Relaxed structures: I4/mcm CoSn2(101) on R-3 Ba2BiSbO6(10-14)

2 cells of CoSn2(101) on 1 of Ba2BiSbO6(10-14), with [010] along [1-210]; the film is strained by +2.9% and −3.6% in the plane and +0.0% along its normal. The learned potential PET-MAD placed the film on the substrate, for up to three pairs of terminations. DFT then relaxed up to 6 Å on each side of the interface, with the rest of the substrate held and the rest of the film rigid, and the same atoms of each slab alone.

The interface (12 Ba, 6 Bi, 12 Co, 36 O, 6 Sb and 24 Sn atoms), relaxed in r2SCAN+rVV10:
96
Lattice="6.0659 0 0 0 8.5422 0 0 0 43.2" pbc="T T F"
O 0.736 4.128 6.747
O 4.372 8.415 6.77
Bi 2.575 4.116 7.614
Ba 5.756 1.985 7.739
Ba 5.702 6.211 7.776
O 2.7 1.833 7.991
O 2.851 6.399 8.02
Sb 2.926 8.392 7.997
O 1.05 8.336 8.57
O 4.803 3.992 9.29
O 1.66 4.204 9.594
O 3.954 8.436 9.656
Ba 2.998 2.089 10.834
Sb 6.058 4.117 10.777
Ba 3.03 6.146 10.84
O 5.865 6.109 10.785
Bi 6.021 8.407 10.816
O 0.227 2.135 10.857
O 4.528 3.924 12.063
O 1.25 4.332 12.349
O 1.783 8.226 12.266
O 4.571 0.093 12.551
O 2.745 1.868 13.79
Ba 0 2.033 13.802
Bi 3.033 4.162 13.811
Ba 0 6.291 13.82
O 3.321 6.456 13.831
Sb 3.033 8.433 13.811
O 1.495 8.231 15.07
O 4.816 3.991 15.273
O 4.283 0.098 15.356
O 1.538 4.4 15.558
Ba 3.033 2.056 16.827
O 0.288 2.221 16.838
Sb 0 4.198 16.818
O 5.778 6.175 16.797
Ba 3.033 6.34 16.808
Bi 0 8.469 16.818
O 4.528 3.996 18.078
O 1.783 8.299 18.28
O 1.25 4.405 18.363
O 4.571 0.165 18.565
O 2.754 1.948 19.79
Bi 3.031 4.238 19.775
O 3.25 6.535 19.833
Sb 3.03 8.517 19.831
Ba 6.065 2.064 19.857
Ba 0.002 6.409 19.856
O 1.418 8.374 21.117
O 4.281 0.137 21.347
O 4.848 4.082 21.311
O 1.677 4.428 21.589
O 0.412 2.246 22.642
O 5.893 6.284 22.603
Ba 3.111 2.171 22.675
Ba 3.203 6.384 22.671
Sb 0.073 4.246 22.813
Bi 0.201 8.506 23.004
O 2.087 8.291 23.979
O 4.604 3.986 24.115
Sn 1.018 5.397 25.545
Sn 4.113 1.147 25.761
Co 2.104 7.84 25.834
Co 5.041 3.656 25.953
Sn 0.993 1.929 26.167
Sn 4.067 6.197 26.245
Sn 3.106 3.57 27.612
Sn 0.124 7.843 27.574
Co 2.12 6.116 28.035
Co 5.163 1.822 28.087
Sn 0.116 4.335 28.296
Sn 3.151 0.054 28.357
Sn 1.121 1.71 29.681
Sn 4.154 5.98 29.681
Co 2.128 4.256 30.04
Co 5.169 8.529 30.083
Sn 4.143 2.539 30.385
Sn 1.106 6.797 30.372
Sn 0.115 4.152 31.773
Sn 3.148 8.423 31.773
Co 2.135 2.446 32.078
Co 5.168 6.718 32.078
Sn 0.106 0.703 32.462
Sn 3.139 4.974 32.462
Sn 4.138 2.34 33.773
Sn 1.105 6.611 33.773
Co 2.143 0.625 34.071
Co 5.176 4.896 34.071
Sn 1.188 3.124 34.545
Sn 4.221 7.395 34.545
Sn 0.293 0.605 36.032
Co 5.108 3.021 35.976
Sn 3.326 4.876 36.032
Co 2.075 7.292 35.976
Sn 3.395 1.046 36.553
Sn 0.362 5.317 36.553

The strained slab of I4/mcm CoSn2(101) alone (12 Co and 24 Sn atoms), relaxed in r2SCAN+rVV10:
36
Lattice="6.0659 0 0 0 8.5422 0 0 0 24" pbc="T T F"
Sn 3.998 1.425 6.487
Sn 0.965 5.697 6.487
Sn 1.015 1.916 7.012
Co 5.294 3.751 7.032
Sn 4.048 6.187 7.013
Co 2.261 8.021 7.032
Sn 3.187 3.636 8.482
Sn 0.153 7.907 8.483
Co 5.235 1.849 8.985
Co 2.202 6.119 8.985
Sn 3.245 0.126 9.252
Sn 0.212 4.397 9.252
Sn 1.202 1.759 10.606
Sn 4.235 6.03 10.606
Co 5.244 0.029 10.968
Co 2.211 4.3 10.968
Sn 4.218 2.587 11.278
Sn 1.186 6.858 11.278
Sn 0.201 4.205 12.69
Sn 3.234 8.476 12.69
Co 2.221 2.499 12.995
Co 5.254 6.77 12.995
Sn 0.191 0.756 13.379
Sn 3.224 5.027 13.379
Sn 4.223 2.393 14.69
Sn 1.19 6.664 14.69
Co 2.229 0.677 14.988
Co 5.262 4.948 14.988
Sn 1.274 3.176 15.462
Sn 4.307 7.448 15.462
Sn 0.379 0.657 16.948
Co 5.193 3.074 16.892
Sn 3.412 4.928 16.948
Co 2.16 7.345 16.892
Sn 3.481 1.099 17.47
Sn 0.448 5.37 17.47

The interface (12 Ba, 6 Bi, 12 Co, 36 O, 6 Sb and 24 Sn atoms), relaxed in r2SCAN+rVV10:
96
Lattice="6.0659 0 0 0 8.5422 0 0 0 43.2" pbc="T T F"
O 5.396 4.119 6.687
O 1.695 8.339 6.731
Bi 3.547 4.129 7.529
Ba 0.396 2.036 7.77
Ba 0.324 6.267 7.772
Sb 3.156 8.389 7.945
O 3.193 1.845 7.961
O 3.432 6.407 7.952
O 5.016 8.485 8.562
O 4.513 4.008 9.447
O 1.39 4.275 9.455
O 2.099 8.314 9.582
Ba 3.041 2.074 10.8
O 0.227 2.156 10.82
Sb 6.047 4.146 10.798
Ba 3.047 6.1 10.802
O 5.822 6.135 10.839
Bi 0.089 8.407 10.829
O 4.528 3.924 12.082
O 1.783 8.226 12.285
O 1.25 4.332 12.368
O 4.571 0.093 12.57
O 2.745 1.868 13.809
Ba 0 2.033 13.82
Bi 3.033 4.162 13.83
Ba 0 6.291 13.839
Sb 3.033 8.433 13.83
O 3.321 6.456 13.85
O 1.495 8.231 15.089
O 4.816 3.991 15.292
O 4.283 0.098 15.375
O 1.538 4.4 15.577
Ba 3.033 2.056 16.846
Sb 0 4.198 16.837
O 5.778 6.175 16.816
Ba 3.033 6.34 16.828
Bi 0 8.469 16.837
O 0.288 2.221 16.857
O 4.528 3.996 18.096
O 1.783 8.299 18.299
O 1.25 4.405 18.382
O 4.571 0.165 18.584
O 2.793 1.922 19.843
Bi 2.999 4.22 19.793
O 3.323 6.51 19.845
Sb 3.06 8.487 19.845
Ba 6.041 2.092 19.902
Ba 0.004 6.44 19.903
O 1.652 8.311 21.212
O 4.515 0.124 21.313
O 1.289 4.414 21.416
O 4.471 4.016 21.545
Ba 2.883 2.101 22.691
O 0.208 2.188 22.669
O 5.636 6.232 22.671
Ba 2.948 6.326 22.685
Sb 6.004 4.238 22.862
Bi 5.846 8.526 23.066
O 3.991 0.23 24.078
O 1.458 4.53 24.186
Sn 5.047 3.125 25.603
Sn 1.975 7.359 25.811
Co 3.963 0.693 25.921
Co 1.023 4.858 26.011
Sn 5.082 6.593 26.229
Sn 2 2.329 26.299
Sn 5.951 0.683 27.636
Sn 2.962 4.951 27.674
Co 3.949 2.418 28.1
Co 0.91 6.698 28.146
Sn 5.954 4.189 28.36
Sn 2.921 8.472 28.411
Sn 1.919 2.545 29.745
Sn 4.951 6.817 29.741
Co 3.944 4.271 30.104
Co 0.905 8.539 30.142
Sn 4.967 1.728 30.433
Sn 1.93 5.988 30.446
Sn 2.925 0.103 31.835
Sn 5.958 4.374 31.835
Co 0.905 1.808 32.14
Co 3.938 6.08 32.14
Sn 2.934 3.552 32.524
Sn 5.967 7.823 32.524
Sn 4.968 1.915 33.835
Sn 1.935 6.186 33.835
Co 0.896 3.63 34.133
Co 3.929 7.901 34.133
Sn 1.851 1.131 34.607
Sn 4.884 5.402 34.607
Co 3.998 1.234 36.037
Co 0.965 5.505 36.037
Sn 2.746 3.65 36.093
Sn 5.779 7.921 36.093
Sn 5.711 3.209 36.615
Sn 2.678 7.48 36.615
